Relaxed crystal structures

HfSnMoTe6 (C2/m), relaxed in r2SCAN+rVV10:
{"group": "C2/m", "cell": {"a": 7.019, "b": 11.939, "c": 12.84, "beta": 90.93}, "sites": [["Hf", "4g", 0, 0.3344, 0], ["Sn", "2a", 0, 0, 0], ["Sn", "2c", 0, 0, 0.5], ["Mo", "4h", 0, 0.3671, 0.5], ["Te", "4i", 0.3468, 0, 0.1377], ["Te", "4i", 0.3528, 0, 0.6452], ["Te", "8j", 0.1706, 0.1749, 0.8636], ["Te", "8j", 0.1796, 0.1881, 0.3846]]}

HfSnMoTe6 (P3), relaxed in r2SCAN+rVV10:
{"group": "P3", "cell": {"a": 7.131, "c": 25.148}, "sites": [["Mo", "1a", 0, 0, 0], ["Mo", "3d", 0.4988, 0.0005, -0.0004], ["Te", "1b", "1/3", "2/3", 0.0697], ["Te", "3d", 0.832, 0.1655, 0.0709], ["Te", "1b", "1/3", "2/3", 0.9283], ["Te", "3d", 0.8314, 0.1641, 0.9288], ["Te", "1a", 0, 0, 0.2187], ["Te", "1b", "1/3", "2/3", 0.2203], ["Te", "1c", "2/3", "1/3", 0.2189], ["Hf", "3d", 0.3332, 0.0008, 0.286], ["Te", "3d", 0.6669, 0.0002, 0.353], ["Te", "1a", 0, 0, 0.4822], ["Te", "1b", "1/3", "2/3", 0.4803], ["Te", "1c", "2/3", "1/3", 0.4834], ["Sn", "3d", 0.3316, -0.0045, 0.5484], ["Te", "3d", 0.6855, 0.0021, 0.6397], ["Hf", "1a", 0, 0, 0.7133], ["Sn", "1b", "1/3", "2/3", 0.7108], ["Te", "1c", "2/3", "1/3", 0.7134], ["Te", "3d", 0.3198, -0.0011, 0.7806]]}

HfSnMoTe6 (P1), relaxed in r2SCAN+rVV10:
{"group": "P1", "cell": {"a": 6.048, "b": 7.386, "c": 24.09, "alpha": 87.83, "beta": 79.27, "gamma": 90.03}, "sites": [["Mo", "1a", 0.917, 0, 0], ["Mo", "1a", 0.917, 0.5003, 0.0001], ["Mo", "1a", 0.4196, 0.2525, -0.0004], ["Mo", "1a", 0.4187, 0.7523, 0], ["Te", "1a", 0.2004, -0.0065, 0.0745], ["Te", "1a", 0.2004, 0.4926, 0.0745], ["Te", "1a", 0.6999, 0.2408, 0.0755], ["Te", "1a", 0.6998, 0.741, 0.0756], ["Te", "1a", 0.3115, 0.0118, 0.9251], ["Te", "1a", 0.3106, 0.5124, 0.925], ["Te", "1a", 0.8133, 0.259, 0.9249], ["Te", "1a", 0.8106, 0.759, 0.925], ["Te", "1a", -0.178, -0.0415, 0.2281], ["Te", "1a", 0.3441, -0.0419, 0.2283], ["Te", "1a", -0.178, 0.4585, 0.2282], ["Te", "1a", 0.344, 0.4582, 0.2284], ["Hf", "1a", 0.5296, 0.1994, 0.3008], ["Hf", "1a", 0.5296, 0.6994, 0.3009], ["Te", "1a", 0.9933, 0.1934, 0.3492], ["Te", "1a", 0.9933, 0.6937, 0.3491], ["Te", "1a", 0.4584, -0.0624, 0.3965], ["Te", "1a", 0.4584, 0.4373, 0.3965], ["Hf", "1a", 0.9219, -0.0685, 0.4449], ["Hf", "1a", 0.9224, 0.432, 0.4447], ["Te", "1a", 0.6288, 0.1728, 0.5173], ["Te", "1a", 1.109, 0.1726, 0.517], ["Te", "1a", 0.6269, 0.6728, 0.517], ["Te", "1a", 1.1101, 0.6729, 0.517], ["Sn", "1a", 0.2679, -0.0329, 0.6512], ["Sn", "1a", 0.7596, 0.4688, 0.6538], ["Te", "1a", 0.7615, 0.874, 0.663], ["Te", "1a", 0.2538, 0.3759, 0.6593], ["Te", "1a", 0.1817, 0.8607, 0.7727], ["Te", "1a", 0.6664, 0.3595, 0.7753], ["Sn", "1a", 0.6698, -0.0495, 0.7838], ["Sn", "1a", 0.1671, 0.4518, 0.7805]]}

HfSnMoTe6 (Pm), relaxed in r2SCAN+rVV10:
{"group": "Pm", "cell": {"a": 6.772, "b": 3.886, "c": 20.161, "beta": 89.6}, "sites": [["Mo", "1a", 0.075, 0, -0.003], ["Mo", "1b", 0.4377, 0.5, 0.0038], ["Te", "1a", 0.3427, 0, 0.0942], ["Te", "1b", 0.8378, 0.5, 0.0652], ["Te", "1b", 0.1701, 0.5, 0.9066], ["Te", "1a", 0.6764, 0, 0.9364], ["Te", "1a", 0.6869, 0, 0.2405], ["Te", "1b", 0.1812, 0.5, 0.2418], ["Hf", "1a", 0.0147, 0, 0.3305], ["Hf", "1b", 0.5151, 0.5, 0.3286], ["Te", "1a", 0.3474, 0, 0.4172], ["Te", "1b", 0.8445, 0.5, 0.4178], ["Te", "1a", 0.6773, 0, 0.5807], ["Te", "1b", 0.1689, 0.5, 0.5826], ["Sn", "1a", 0.0027, 0, 0.6747], ["Sn", "1b", 0.504, 0.5, 0.6694], ["Te", "1a", 0.3419, 0, 0.7616], ["Te", "1b", 0.8248, 0.5, 0.7639]]}

HfSnMoTe6 (P1), relaxed in r2SCAN+rVV10:
{"group": "P1", "cell": {"a": 7.179, "b": 7.176, "c": 48.803, "alpha": 91.44, "beta": 89.23, "gamma": 120.01}, "sites": [["Mo", "1a", 0, 0, 0], ["Mo", "1a", 0.5008, 0.0036, 0], ["Mo", "1a", -0.0007, 0.5014, 0], ["Mo", "1a", 0.4973, 0.5008, 0], ["Te", "1a", 0.3324, 0.1743, 0.0365], ["Te", "1a", 0.8337, 0.1741, 0.0364], ["Te", "1a", 0.3324, 0.6756, 0.0364], ["Te", "1a", 0.831, 0.6728, 0.0364], ["Te", "1a", 0.3329, 0.162, 0.9634], ["Te", "1a", 0.8357, 0.1618, 0.9637], ["Te", "1a", 0.3331, 0.6649, 0.9637], ["Te", "1a", 0.8301, 0.6592, 0.9637], ["Mo", "1a", 0.3301, 0.1937, 0.1442], ["Mo", "1a", 0.8293, 0.1899, 0.1442], ["Mo", "1a", 0.3308, 0.6922, 0.1442], ["Mo", "1a", 0.833, 0.6928, 0.1442], ["Te", "1a", -0.0022, 0.0193, 0.1077], ["Te", "1a", 0.4964, 0.0195, 0.1078], ["Te", "1a", -0.0023, 0.5179, 0.1078], ["Te", "1a", 0.4992, 0.5208, 0.1078], ["Te", "1a", -0.0028, 0.0316, 0.1809], ["Te", "1a", 0.4944, 0.0318, 0.1806], ["Te", "1a", -0.0029, 0.5286, 0.1806], ["Te", "1a", 0.5002, 0.5344, 0.1806], ["Te", "1a", 0.6601, 0.0441, 0.2549], ["Te", "1a", -0.0035, 0.7066, 0.2549], ["Te", "1a", 0.334, 0.3806, 0.2549], ["Te", "1a", -0.0036, 0.0499, 0.2914], ["Hf", "1a", 0.3298, 0.7161, 0.289], ["Hf", "1a", 0.6632, 0.3828, 0.2892], ["Te", "1a", 0.3457, 0.0552, 0.3247], ["Te", "1a", -0.0036, 0.4053, 0.3247], ["Te", "1a", 0.6463, 0.7059, 0.3247], ["Te", "1a", 0.6479, 0.0662, 0.3892], ["Te", "1a", -0.0042, 0.7188, 0.3892], ["Te", "1a", 0.3431, 0.4136, 0.3892], ["Sn", "1a", -0.005, 0.072, 0.4236], ["Hf", "1a", 0.3284, 0.7382, 0.424], ["Hf", "1a", 0.6622, 0.4059, 0.424], ["Te", "1a", 0.339, 0.0778, 0.4586], ["Te", "1a", -0.0054, 0.4219, 0.4587], ["Te", "1a", 0.6505, 0.7338, 0.4587], ["Te", "1a", 0.6889, 0.0887, 0.5237], ["Te", "1a", -0.0026, 0.7812, 0.5236], ["Te", "1a", 0.305, 0.3962, 0.5236], ["Hf", "1a", -0.0041, 0.0949, 0.5607], ["Sn", "1a", 0.3301, 0.7594, 0.5544], ["Sn", "1a", 0.6645, 0.4282, 0.5544], ["Te", "1a", 0.3213, 0.1011, 0.5977], ["Te", "1a", -0.0017, 0.4232, 0.5971], ["Te", "1a", 0.6761, 0.7788, 0.5971], ["Sn", "1a", 0.6655, 0.1078, 0.638], ["Sn", "1a", 0.0004, 0.7785, 0.638], ["Sn", "1a", 0.3297, 0.4372, 0.638], ["Te", "1a", 0.0096, 0.1146, 0.6785], ["Te", "1a", 0.3323, 0.7932, 0.6792], ["Te", "1a", 0.6538, 0.4362, 0.6792], ["Hf", "1a", 0.3349, 0.1208, 0.7156], ["Sn", "1a", 0.0003, 0.4562, 0.7213], ["Sn", "1a", 0.6658, 0.7873, 0.7213], ["Te", "1a", 0.6428, 0.1269, 0.7525], ["Te", "1a", 0.3331, 0.4355, 0.7525], ["Te", "1a", 0.0245, 0.8184, 0.7525], ["Te", "1a", 0.9847, 0.1385, 0.8192], ["Te", "1a", 0.3335, 0.7887, 0.8192], ["Te", "1a", 0.6833, 0.4873, 0.8192], ["Te", "1a", 0.3337, 0.1438, 0.8528], ["Hf", "1a", 0.0001, 0.4775, 0.8548], ["Hf", "1a", 0.6667, 0.8107, 0.8546], ["Te", "1a", 0.6696, 0.1495, 0.889], ["Te", "1a", 0.3335, 0.4866, 0.889], ["Te", "1a", 0.9963, 0.8134, 0.889]]}

HfSnMoTe6 (P-3), no spin, relaxed in r2SCAN+rVV10:
{"group": "P-3", "cell": {"a": 7.15, "c": 49.309}, "sites": [["Mo", "2d", "1/3", "2/3", 0.0716], ["Mo", "6g", 0.834, 0.1662, 0.0715], ["Te", "2d", "2/3", "1/3", 0.0354], ["Te", "6g", 0.1667, 0.8331, 0.0353], ["Te", "2d", "2/3", "1/3", 0.1071], ["Te", "6g", 0.1666, 0.8331, 0.1078], ["Te", "2c", 0, 0, 0.1799], ["Te", "2d", "1/3", "2/3", 0.1815], ["Te", "2d", "2/3", "1/3", 0.1827], ["Sn", "6g", 0.6704, -0.0025, 0.2152], ["Te", "6g", 0.3529, 0, 0.264], ["Sn", "2c", 0, 0, 0.3], ["Hf", "2d", "1/3", "2/3", 0.3001], ["Hf", "2d", "2/3", "1/3", 0.3001], ["Te", "6g", 0.6491, 0, 0.3334], ["Te", "6g", 0.3435, 0, 0.398], ["Te", "2c", 0, 0, 0.4326], ["Hf", "2d", "1/3", "2/3", 0.4328], ["Hf", "2d", "2/3", "1/3", 0.4328], ["Te", "6g", 0.6545, 0, 0.4674]]}

HfSnMoTe6 (P1), relaxed in r2SCAN+rVV10:
{"group": "P1", "cell": {"a": 7.112, "b": 7.112, "c": 49.576, "alpha": 88.68, "beta": 88.84, "gamma": 119.99}, "sites": [["Mo", "1a", 0, 0, 0], ["Mo", "1a", 0.5022, 0.003, 0], ["Mo", "1a", 0.0028, 0.5007, 0], ["Mo", "1a", 0.5015, 0.5012, 0], ["Te", "1a", 0.3231, 0.1567, 0.0361], ["Te", "1a", 0.8243, 0.1568, 0.0362], ["Te", "1a", 0.3254, 0.658, 0.0361], ["Te", "1a", 0.8244, 0.6557, 0.0361], ["Te", "1a", 0.3433, 0.1789, 0.9639], ["Te", "1a", 0.8457, 0.179, 0.9637], ["Te", "1a", 0.3478, 0.6814, 0.964], ["Te", "1a", 0.8456, 0.6767, 0.964], ["Mo", "1a", 0.2917, 0.1244, 0.1428], ["Mo", "1a", 0.793, 0.1243, 0.1428], ["Mo", "1a", 0.2944, 0.6253, 0.1428], ["Mo", "1a", 0.792, 0.6221, 0.1428], ["Te", "1a", -0.031, -0.0328, 0.1067], ["Te", "1a", 0.4702, -0.0304, 0.1067], ["Te", "1a", -0.0287, 0.4686, 0.1067], ["Te", "1a", 0.4699, 0.4683, 0.1066], ["Te", "1a", -0.0533, -0.0561, 0.1788], ["Te", "1a", 0.4491, -0.0516, 0.1788], ["Te", "1a", -0.049, 0.4466, 0.1788], ["Te", "1a", 0.4484, 0.4461, 0.1791], ["Te", "1a", 0.0664, 0.0681, 0.2536], ["Te", "1a", 0.3945, 0.7255, 0.2518], ["Te", "1a", 0.7239, 0.3975, 0.2518], ["Sn", "1a", 0.713, 0.0533, 0.2862], ["Sn", "1a", 0.0516, 0.7146, 0.2863], ["Sn", "1a", 0.3901, 0.3918, 0.2873], ["Te", "1a", 0.3742, 0.0396, 0.3298], ["Te", "1a", 0.0383, 0.3751, 0.3298], ["Te", "1a", 0.7049, 0.7062, 0.3297], ["Te", "1a", 0.0288, 0.0295, 0.369], ["Sn", "1a", 0.3615, 0.6947, 0.3689], ["Sn", "1a", 0.6941, 0.3622, 0.3689], ["Te", "1a", 0.6811, 0.0166, 0.4079], ["Te", "1a", 0.0166, 0.6813, 0.4079], ["Te", "1a", 0.3519, 0.352, 0.408], ["Sn", "1a", 0.3417, 0.0028, 0.4513], ["Sn", "1a", 0.0034, 0.3412, 0.4513], ["Sn", "1a", 0.6659, 0.6654, 0.4513], ["Te", "1a", -0.0056, -0.0065, 0.4843], ["Te", "1a", 0.3265, 0.6587, 0.4858], ["Te", "1a", 0.6598, 0.3256, 0.4858], ["Te", "1a", 0.6404, -0.0276, 0.551], ["Te", "1a", -0.0252, 0.6394, 0.551], ["Te", "1a", 0.3077, 0.3053, 0.551], ["Hf", "1a", 0.2976, -0.0382, 0.5852], ["Hf", "1a", -0.0357, 0.2953, 0.585], ["Hf", "1a", 0.6309, 0.6285, 0.585], ["Te", "1a", -0.0464, -0.0486, 0.6191], ["Te", "1a", 0.2876, 0.6174, 0.6191], ["Te", "1a", 0.6216, 0.2854, 0.6191], ["Te", "1a", 0.6123, -0.0688, 0.6848], ["Te", "1a", 0.2682, 0.2753, 0.6848], ["Te", "1a", 0.9241, 0.5871, 0.6848], ["Te", "1a", 0.2579, -0.0795, 0.7195], ["Hf", "1a", -0.0754, 0.2538, 0.7196], ["Hf", "1a", 0.5913, 0.5871, 0.7196], ["Te", "1a", 0.9038, -0.0902, 0.7543], ["Te", "1a", 0.2476, 0.5659, 0.7543], ["Te", "1a", 0.5916, 0.2536, 0.7543], ["Te", "1a", 0.5609, -0.1121, 0.8201], ["Te", "1a", -0.1059, 0.5569, 0.8201], ["Te", "1a", 0.23, 0.2238, 0.8201], ["Hf", "1a", 0.2183, -0.1209, 0.8543], ["Hf", "1a", -0.1149, 0.2125, 0.8537], ["Hf", "1a", 0.5515, 0.5455, 0.8546], ["Te", "1a", -0.1242, -0.1287, 0.8882], ["Te", "1a", 0.2057, 0.5334, 0.8882], ["Te", "1a", 0.5433, 0.2011, 0.8883]]}

HfSnMoTe6 (P3), relaxed in r2SCAN+rVV10:
{"group": "P3", "cell": {"a": 7.109, "c": 49.617}, "sites": [["Mo", "1a", 0, 0, 0], ["Mo", "3d", 0.4982, -0.0007, 0], ["Te", "1b", "1/3", "2/3", 0.0361], ["Te", "3d", 0.8322, 0.1657, 0.036], ["Te", "1b", "1/3", "2/3", 0.9637], ["Te", "3d", 0.8312, 0.1646, 0.964], ["Mo", "1b", "1/3", "2/3", 0.1425], ["Mo", "3d", 0.835, 0.1678, 0.1426], ["Te", "1a", 0, 0, 0.1064], ["Te", "3d", 0.5011, 0.0001, 0.1065], ["Te", "1a", 0, 0, 0.1788], ["Te", "3d", 0.5023, 0.0001, 0.1785], ["Te", "3d", 0.3305, 0.0003, 0.2541], ["Hf", "1a", 0, 0, 0.2887], ["Hf", "1b", "1/3", "2/3", 0.2876], ["Hf", "1c", "2/3", "1/3", 0.2878], ["Te", "3d", 0.6643, -0.0002, 0.3221], ["Te", "3d", 0.3437, 0, 0.3878], ["Te", "1a", 0, 0, 0.4225], ["Hf", "1b", "1/3", "2/3", 0.4225], ["Hf", "1c", "2/3", "1/3", 0.4225], ["Te", "3d", 0.6558, 0, 0.4572], ["Te", "3d", 0.3337, 0, 0.5228], ["Hf", "1a", 0, 0, 0.5567], ["Hf", "1b", "1/3", "2/3", 0.5568], ["Hf", "1c", "2/3", "1/3", 0.5568], ["Te", "3d", 0.6667, 0, 0.5909], ["Te", "3d", 0.3382, -0.0001, 0.6559], ["Te", "1a", 0, 0, 0.6911], ["Sn", "1b", "1/3", "2/3", 0.6919], ["Sn", "1c", "2/3", "1/3", 0.6919], ["Te", "3d", 0.6675, 0.0001, 0.7321], ["Sn", "3d", 0.3371, 0, 0.7736], ["Te", "1a", 0, 0, 0.8097], ["Te", "1b", "1/3", "2/3", 0.8109], ["Te", "1c", "2/3", "1/3", 0.8109], ["Sn", "3d", 0.6672, 0.0001, 0.8563], ["Te", "3d", 0.3338, -0.0009, 0.8902]]}

Hf8Mo8Te35 (P-3), no spin, relaxed in r2SCAN+rVV10:
{"group": "P-3", "cell": {"a": 7.029, "c": 35.084}, "sites": [["Mo", "2d", "1/3", "2/3", 0.1014], ["Mo", "6g", 0.8345, 0.1683, 0.1014], ["Te", "2d", "2/3", "1/3", 0.0499], ["Te", "6g", 0.1655, 0.8323, 0.05], ["Te", "2d", "2/3", "1/3", 0.1531], ["Te", "6g", 0.1644, 0.8312, 0.1527], ["Te", "6g", 0.3351, 0.0026, 0.2598], ["Hf", "2c", 0, 0, 0.3084], ["Hf", "2d", "1/3", "2/3", 0.3079], ["Hf", "2d", "2/3", "1/3", 0.3092], ["Te", "6g", 0.6658, -0.0016, 0.3572], ["Te", "6g", 0.344, 0.0001, 0.4503], ["Te", "1b", 0, 0, 0.5], ["Hf", "2d", "1/3", "2/3", 0.5]]}

HfMoTe5 (Pmn21), no spin, relaxed in r2SCAN+rVV10:
{"group": "Pmn2_1", "cell": {"a": 3.744, "b": 17.644, "c": 5.968}, "sites": [["Hf", "2a", 0, 0.096, 0], ["Mo", "2a", 0, 0.5001, 0.3382], ["Te", "2a", 0, 0.0317, 0.5], ["Te", "2a", 0, 0.399, 0.9978], ["Te", "2a", 0, 0.5998, 0.998], ["Te", "2a", 0, 0.8065, 0.2609], ["Te", "2a", 0, 0.8066, 0.7394]]}

HfSnMoTe6 (P-1), relaxed in r2SCAN+rVV10:
{"group": "P-1", "cell": {"a": 6.805, "b": 7.593, "c": 22.9, "alpha": 86.27, "beta": 82.81, "gamma": 65.55}, "sites": [["Hf", "2i", 0.1418, 0.1157, 0.1261], ["Hf", "2i", 0.2867, 0.9614, 0.9579], ["Sn", "2i", 0.0084, 0.7192, 0.7036], ["Sn", "2i", 0.44, 0.7839, 0.7837], ["Mo", "2i", 0.282, 0.5434, 0.5318], ["Mo", "2i", 0.407, 0.3974, 0.3979], ["Te", "2i", 0.0173, 0.951, 0.2343], ["Te", "2i", 0.0446, 0.4174, 0.6245], ["Te", "2i", 0.1121, 0.4471, 0.1876], ["Te", "2i", 0.1521, 0.7949, 0.0636], ["Te", "2i", 0.1822, 0.2607, 0.4839], ["Te", "2i", 0.194, 0.8665, 0.5897], ["Te", "2i", 0.2763, 0.2823, 0.0194], ["Te", "2i", 0.297, 0.6382, 0.8957], ["Te", "2i", 0.3527, 0.7423, 0.4366], ["Te", "2i", 0.4265, 0.0839, 0.3322], ["Te", "2i", 0.4215, 0.1164, 0.8496], ["Te", "2i", 0.4842, 0.4627, 0.709]]}
